Relaxed structures from a DFT study of interstitial H near the interface of amorphous Al2O3 on amorphous InGaZn4O7

They can include metastable forms and reference structures, such as a clean host or a free molecule. Learned potentials proposed many of the starting structures, and made any amorphous part.

A periodic cell (Al104Ga22HIn22O310Zn88, charge +1), relaxed in HSE06:
547
Lattice="11 11 0 -11 11 0 0 0 25.5228" pbc="T T T"
Zn 3.56 4.363 0.035
Al -7.386 12.344 0.009
Al 3.621 12.343 0.023
Zn 3.566 15.395 0.033
Zn 0.559 12.334 0.148
O -5.485 14.887 0.131
Zn 0.549 1.335 0.183
O -2.424 7.756 0.156
O 5.515 14.892 0.162
O -2.438 18.758 0.164
Al -0.32 4.592 0.314
Zn 2.324 6.91 0.251
Zn -5.916 8.621 0.342
Al -0.303 15.589 0.328
Zn -0.458 7.904 0.414
Zn 5.108 8.606 0.368
Ga -4.336 11.494 0.428
Zn 2.24 17.978 0.363
Zn -0.476 18.914 0.415
Ga 6.641 11.485 0.495
In -3.437 5.819 0.646
O -3.976 9.731 0.551
O 6.994 9.713 0.566
In -3.412 16.834 0.642
O 3.209 8.803 0.737
O -7.796 8.846 0.767
O 2.992 5.601 1.423
O -4.996 7.211 1.407
O 6.01 7.163 1.442
Zn -2.374 13.31 1.377
Zn 8.619 13.264 1.421
O 2.999 16.617 1.427
O -7.053 12.905 1.659
O 3.966 12.858 1.682
O -0.559 1.541 1.838
O -0.568 12.551 1.801
O -3.234 3.956 2.044
O -4.144 12.353 2.04
O -3.227 14.998 2.035
O -0.161 4.499 2.099
O 0.833 7.627 2.104
In -3.235 8.444 2.073
In 7.764 8.449 2.1
O 6.862 12.345 2.103
O -0.128 15.477 2.116
O 0.885 18.612 2.103
In -5.269 14.205 2.173
In 5.719 14.189 2.251
Zn 4.464 6.467 2.403
Zn 4.463 17.527 2.38
Zn 1.325 5.738 2.516
O -2.39 6.569 2.532
Zn -8.627 8.918 2.604
Zn 2.38 8.877 2.551
Zn 1.369 16.707 2.579
O -2.313 17.597 2.561
Zn -0.282 10.892 2.75
Zn 10.79 10.896 2.84
O -1.447 20.382 2.929
O -1.465 9.355 2.958
O -9.233 10.725 3.032
O 1.692 10.667 3.017
Ga 3.068 11.959 3.031
Zn 0.279 2.829 3.138
Ga -7.975 12.084 3.053
Zn 0.334 13.782 3.142
O -6.221 15.762 3.341
O 4.882 15.877 3.303
Zn -0.52 18.693 3.534
In -2.107 4.822 3.622
Zn -0.498 7.7 3.562
O -7.18 7.944 3.634
O 3.782 7.889 3.608
O -4.036 9.535 3.628
O 6.949 9.567 3.614
In -2.046 15.819 3.631
O 2.123 2.553 3.778
O 4.388 10.998 3.845
Zn -4.512 11.476 3.75
Zn 6.289 11.631 3.849
O 2.177 13.432 3.788
O -6.5 11.62 4.017
O -4.917 13.625 4.322
Zn 5.3 8.895 4.432
H -5.71 13.058 4.436
O 5.522 13.538 4.355
O 1.98 16.46 4.449
O 1.829 5.567 4.453
Zn -5.586 8.739 4.499
Ga -2.273 9.988 4.618
Ga 8.628 10.004 4.561
In 3.451 14.841 4.624
O -0.829 3.417 4.689
In 3.204 4.011 4.749
O -0.794 14.368 4.683
Zn -5.228 5.661 4.849
O -0.675 11.164 4.759
O 10.264 11.154 4.798
Zn -5.261 16.622 4.819
O 0.89 8.418 4.905
O 0.896 19.358 4.884
O -1.103 6.338 5.016
O -1.015 17.262 5.021
Zn 2.578 7.386 5.082
Zn 1.094 10.364 5.069
Zn 2.601 18.337 5.083
O -3.417 4.971 5.301
O -3.255 11.391 5.345
O 7.662 11.414 5.34
O -3.409 16.018 5.294
Zn -10.098 10.264 5.383
O 6.281 7.303 5.53
O -4.638 7.309 5.593
Zn 4.256 11.428 5.737
In 0.406 15.801 5.729
O -2.106 19.581 5.7
In 0.278 4.866 5.763
O -2.083 8.641 5.842
Ga -2.859 6.838 5.932
Zn -6.8 11.341 5.874
Zn -1.533 12.541 5.937
Zn 9.395 12.535 5.94
Ga -2.931 17.857 5.895
O -5.817 9.715 6.136
O -6.35 15.518 6.092
O 4.631 15.617 6.095
O 5.12 9.716 6.183
O 2.402 11.177 6.223
In 6.431 14.188 6.195
O -8.646 11.181 6.284
In -4.439 14.255 6.293
O 1.786 3.626 6.635
In -0.26 7.987 6.645
In -0.323 18.852 6.596
O 1.809 14.557 6.681
O 3.236 7.721 6.856
O -7.771 7.77 6.863
Zn -4.316 10.82 6.899
Zn 6.641 10.796 6.916
O 5.36 12.435 7.018
O -5.588 12.461 7.004
Zn 1.52 1.682 7.059
Zn 1.542 12.632 7.059
Zn 5.299 8.119 7.23
O -2.76 13.412 7.209
O 8.171 13.429 7.161
Zn -5.692 8.188 7.309
O 0.529 6.173 7.426
O 0.565 17.119 7.431
O 0.615 20.467 7.449
Zn 2.742 9.575 7.497
O -0.303 1.49 7.593
Zn -8.366 9.547 7.575
O -0.276 12.443 7.61
O 0.766 9.383 7.671
O -2.261 17.932 7.705
O -2.281 6.897 7.754
Zn 4.698 5.111 7.976
Zn 4.689 16.114 7.978
O -4.724 15.049 8.248
O 6.256 15.042 8.196
Zn 2.335 17.755 8.226
Zn 2.298 6.812 8.258
O -4.254 9.645 8.446
Ga 1.972 3.858 8.515
O 5.611 6.753 8.531
O 6.783 9.657 8.463
Ga 1.979 14.82 8.535
Zn -1.307 2.863 8.56
O -5.416 6.762 8.553
Zn -6.734 12.2 8.575
Zn 4.248 12.172 8.594
Zn -1.247 13.837 8.596
Zn 0.043 10.829 8.693
Zn -0.002 21.852 8.655
Zn -3.694 5.63 8.846
Zn 6.998 13.375 8.829
O -7.166 10.311 8.91
O 3.845 10.29 8.937
O -8.427 13.142 8.857
O 2.568 13.109 8.908
Zn -3.968 13.368 8.871
Zn -3.673 16.645 8.889
Zn -0.762 5.73 8.985
Zn -0.732 16.698 8.98
O 3.119 5.136 9.09
O 3.114 16.12 9.12
In -2.68 8.525 9.151
In 8.343 8.521 9.153
O 0.404 4.014 9.417
O -2.212 4.467 9.356
O 0.408 14.986 9.441
O -2.199 15.465 9.359
O -1.507 10.131 9.724
O 9.504 10.137 9.724
O 2.311 18.8 9.795
O 2.405 7.711 9.905
O -5.309 12.405 9.947
O 5.691 12.406 9.945
Zn -5.291 10.248 10.111
Zn 5.716 10.242 10.107
O -2.409 13.045 10.119
O 8.567 13.046 10.094
O -9.817 10.979 10.229
O -0.531 7.125 10.294
O 1.178 10.971 10.296
O -0.555 18.133 10.26
O -3.457 7.097 10.423
Zn -5.462 7.27 10.419
Zn 5.521 7.283 10.397
O -3.458 18.096 10.417
In -8.143 9.626 10.708
In 2.856 9.612 10.712
Ga -2.427 11.372 10.863
Ga 8.566 11.383 10.854
In -8.852 12.704 10.961
In 2.155 12.692 11.002
Ga 1.092 18.281 11.043
Ga -2.574 3.679 11.128
Ga 1.106 7.264 11.091
Ga -2.561 14.685 11.14
Zn 3.472 5.114 11.242
O -6.241 8.844 11.241
O 4.777 8.848 11.252
Zn 3.478 16.099 11.257
Zn 0.41 4.402 11.394
Zn -0.211 9.972 11.433
O -3.824 10.389 11.39
O 7.18 10.395 11.394
Ga -5.598 13.481 11.405
Ga 5.409 13.469 11.409
O -4.385 14.893 11.365
O 6.607 14.894 11.366
Zn 0.423 15.404 11.411
Zn -0.202 20.99 11.407
O -7.3 14.187 11.454
O 3.708 14.181 11.501
Zn -2.009 6.961 11.743
Zn -2.011 17.962 11.742
O -7.517 11.331 11.819
O 3.5 11.318 11.828
O -1.395 4.934 11.854
O 4.954 6.144 11.945
O -1.386 15.946 11.857
O -6.05 6.146 11.96
O 1.717 16.793 12.032
O 1.21 19.823 12.034
O 1.715 5.763 12.066
O 1.21 8.814 12.063
O 0.739 2.659 12.154
O -1.205 11.425 12.211
O 9.81 11.439 12.184
O 0.735 13.66 12.172
O -1.582 8.656 12.663
O -1.581 19.659 12.651
Zn -4.525 5.298 12.793
Zn -4.529 16.301 12.792
O -2.535 2.636 12.898
O -2.531 13.645 12.905
Zn -6.261 7.857 12.994
Zn 4.743 7.852 12.988
Zn -3.243 9.584 13.047
Zn 7.755 9.581 13.044
Ga -0.801 1.989 13.138
O -5.37 12.642 13.137
O 5.636 12.635 13.144
Ga -0.802 12.983 13.149
Al -6.88 11.541 13.421
Al 4.127 11.537 13.431
O -2.996 6.243 13.618
O -2.997 17.243 13.618
Zn 0.03 8.582 13.716
Zn 0.034 19.586 13.695
Zn -1.326 5.293 13.808
Zn -1.328 16.293 13.813
O 3.019 7.536 13.89
O 3.013 18.547 13.887
Al 2.02 6.073 14.044
Al 2.016 17.085 14.046
O -4.653 8.335 14.109
O 6.349 8.33 14.112
Ga -3.878 13.423 14.127
Ga 7.12 13.423 14.126
Zn -6.677 14.252 14.117
Zn 4.315 14.258 14.097
Zn 1.577 2.698 14.152
O 2.741 4.432 14.239
O 0.235 6.671 14.243
Zn 1.576 13.697 14.165
O 2.732 15.442 14.231
O 0.233 17.678 14.236
O -6.767 9.994 14.339
O 4.234 9.989 14.347
O -7.806 12.666 14.292
O 3.195 12.667 14.292
O 6.189 15.068 14.348
O 0.206 1.258 14.433
O -0.455 3.738 14.395
O 0.207 12.257 14.443
O -0.458 14.741 14.403
O -4.807 15.069 14.351
O -3.784 10.648 14.619
O 7.219 10.642 14.621
O 1.245 20.639 14.842
O 1.249 9.635 14.857
Al -3.432 7.319 14.981
Al -8.139 8.932 14.954
Al 2.865 8.923 14.954
Al -3.428 18.319 14.983
Al -5.206 9.771 15.261
Al 5.797 9.766 15.262
Al -10.626 11.009 15.567
Al 0.376 11.007 15.577
O -1.963 7.831 15.848
O -3.195 12.891 15.776
O 7.802 12.89 15.775
O -1.954 18.832 15.848
O 4.352 5.689 16.017
O 1.834 6.009 15.996
O -1.28 10.425 15.966
O 9.72 10.428 15.966
Al -2.867 11.184 15.991
Al 8.131 11.184 15.992
O 4.345 16.694 16.015
O 1.825 17.015 15.993
Al -0.234 3.776 16.113
Al 0.201 6.707 16.066
Al -0.233 14.784 16.119
Al -5.098 15.779 16.069
Al 5.895 15.779 16.065
Al 0.191 17.718 16.061
Al 2.967 4.439 16.156
O -4.189 6.377 16.233
O -6.402 14.245 16.176
O 4.592 14.249 16.17
Al 2.964 15.446 16.153
O -4.18 17.376 16.238
O 1.499 3.263 16.266
O 1.5 14.266 16.267
O -0.892 5.421 16.587
O -7.815 8.42 16.596
O 3.187 8.411 16.597
O -5.668 11.165 16.561
O 5.333 11.165 16.562
O -0.894 16.428 16.59
O -4.637 8.901 16.701
O 6.365 8.9 16.705
O -3.602 4.16 16.979
Al -1.267 8.964 16.97
O -3.601 15.159 16.986
Al -1.265 19.97 16.972
O 0.333 8.189 17.071
O -10.086 11.544 17.069
O 0.907 11.549 17.079
Al -6.155 12.781 17.125
Al 4.843 12.784 17.117
O 0.334 19.196 17.071
O -1.148 2.879 17.247
O -1.147 13.886 17.252
Al 3.511 6.495 17.407
Al 3.51 17.497 17.41
Al 1.621 2.005 17.536
Al -2.449 5.369 17.539
Al 1.621 13.009 17.54
Al -3.033 13.541 17.531
Al 7.964 13.542 17.528
Al -2.45 16.371 17.544
O -3.261 11.01 17.731
O 7.738 11.009 17.733
Al -4.58 7.458 17.794
Al 6.421 7.459 17.799
Al 1.924 8.65 17.832
Al 1.923 19.654 17.834
O 3.073 4.73 17.937
O -7.712 12.537 17.947
O 3.288 12.537 17.945
O 3.068 15.735 17.936
Al -4.916 10.243 17.977
Al 6.084 10.245 17.979
O -4.827 13.338 18.215
O 6.171 13.339 18.21
O -5.979 6.564 18.438
O 5.021 6.565 18.439
O -3.219 6.598 18.564
O 2.416 7.192 18.623
O -3.22 17.6 18.571
O 2.419 18.199 18.628
O -1.515 9.432 18.668
O -1.514 20.434 18.671
O -8.785 10.036 18.842
O 2.219 10.033 18.838
O 1.094 2.944 18.93
O 1.096 13.95 18.931
Al -0.803 3.076 19.099
O -1.831 4.577 19.093
O -5.012 8.821 19.078
O 5.99 8.822 19.08
O -2.206 12.9 19.089
O 8.791 12.9 19.087
Al -0.801 14.079 19.103
O -1.83 15.58 19.1
Al -2.057 11.14 19.235
Al 8.939 11.14 19.238
Al -7.674 11.339 19.249
Al 3.328 11.338 19.246
O -5.914 11.131 19.318
O 5.087 11.129 19.323
Al 2.509 4.185 19.486
Al 2.511 15.19 19.488
Al -5.259 14.103 19.723
Al 5.74 14.099 19.721
O -4.549 4.693 20.053
O 1.136 5.292 20.067
Al -2.82 5.626 20.143
Al -5.81 5.931 20.077
Al 5.189 5.934 20.077
O 0.732 8.41 20.145
Al -0.994 8.504 20.058
O -7.056 14.11 20.108
O 3.945 14.112 20.105
O -4.55 15.696 20.058
O 1.14 16.298 20.074
Al -0.993 19.51 20.064
Al -2.817 16.632 20.15
O 0.732 19.413 20.153
Al 2.026 6.955 20.327
O -0.323 11.252 20.258
O 10.672 11.252 20.263
Al 2.03 17.961 20.334
Al -9.821 10.148 20.421
Al 1.18 10.145 20.415
O -1.666 6.996 20.459
O -1.667 18.004 20.464
O 3.57 5.579 20.635
Al -5.954 8.64 20.564
Al 5.045 8.644 20.564
O -3.243 10.809 20.552
O 7.757 10.809 20.557
O 3.572 16.579 20.638
Al -4.895 11.344 20.844
O -8.555 11.422 20.787
O 2.445 11.423 20.783
O -0.474 3.03 20.94
Al 6.105 11.343 20.854
O -0.467 14.031 20.943
O -7.68 8.332 20.975
O 3.316 8.333 20.966
O -5.095 13.065 21.145
O 5.902 13.065 21.145
O -5.143 7.155 21.187
O 5.852 7.158 21.189
Al 0.566 4.36 21.415
Al 0.573 15.361 21.42
O -1.48 9.186 21.638
O -5.697 9.988 21.65
O -1.476 20.191 21.648
Al -0.26 1.429 21.662
O 5.299 9.986 21.656
Al -0.249 12.426 21.658
Al -6.74 13.629 21.842
Al 4.258 13.631 21.842
O 2.181 3.77 22.044
O -2.628 5.546 22.013
O 2.188 14.761 22.042
O -2.623 16.555 22.021
O 1.834 6.635 22.129
O 1.84 17.64 22.138
Al -1.974 7.295 22.178
Al -2.59 10.488 22.217
Al 8.408 10.489 22.224
Al -1.969 18.302 22.186
O -10.051 10.078 22.36
O 0.95 10.075 22.352
Al 3.281 5.336 22.498
O -1.762 12.128 22.507
O 9.235 12.129 22.525
Al 3.285 16.334 22.503
Al -8.655 11.322 22.575
Al 2.35 11.32 22.57
Al -8.017 8.064 22.742
Al 2.977 8.07 22.727
O -7.043 12.147 22.766
O 3.957 12.15 22.77
O -6.287 15.083 22.806
O 4.712 15.077 22.817
O 1.062 1.621 22.923
O 1.067 12.614 22.933
O -0.214 4.813 22.957
O -3.366 7.927 23
O 7.634 7.937 23
O -4.159 11.324 22.992
O 6.839 11.318 22.994
O -0.208 15.818 22.958
Al -5.023 7.212 23.072
Al 5.973 7.223 23.073
O -6.784 6.822 23.16
O 4.208 6.829 23.161
Al -2.052 4.584 23.329
O -0.569 7.492 23.263
Al -2.032 15.59 23.33
O -0.562 18.493 23.272
Al -0.383 9.308 23.355
Al -5.934 10.563 23.366
Al 5.069 10.564 23.377
O -3.439 14.393 23.381
O 7.555 14.376 23.401
Al -0.384 20.31 23.361
O -7.74 9.844 23.474
O 3.258 9.847 23.473
Al -3.098 12.673 23.511
Al 7.898 12.655 23.547
Al 0.807 6.357 23.631
Al 0.825 17.36 23.649
Al 1.633 3.265 23.756
Al 1.647 14.27 23.763
O -2.032 9.946 23.88
O 8.965 9.946 23.892
Al -4.952 15.23 23.972
Al 6.04 15.214 23.996
O 2.285 5.103 24.088
O -5.24 8.867 24.074
O 5.755 8.862 24.083
O 2.279 16.091 24.084
O -4.462 5.875 24.206
O 1.924 7.878 24.186
O -4.464 16.888 24.208
O 1.944 18.867 24.214
Al -3.29 8.882 24.535
Al 7.698 8.889 24.54
O -7.993 13.731 24.735
O 3.007 13.735 24.764
Al -8.879 9.571 24.988
Al 2.121 9.566 24.983
O 0.39 3.165 25.093
O -1.927 4.754 25.106
O 0.3 9.545 25.069
O -5.956 11.407 25.065
O 5.048 11.407 25.073
O 0.392 14.167 25.087
O -1.916 15.743 25.114
O 0.3 20.537 25.073
O -2.967 12.489 25.234
O 8.013 12.462 25.27
O 0.363 6.153 25.412
O 0.348 17.159 25.422
O -8.829 11.321 25.48
O 2.183 11.308 25.507
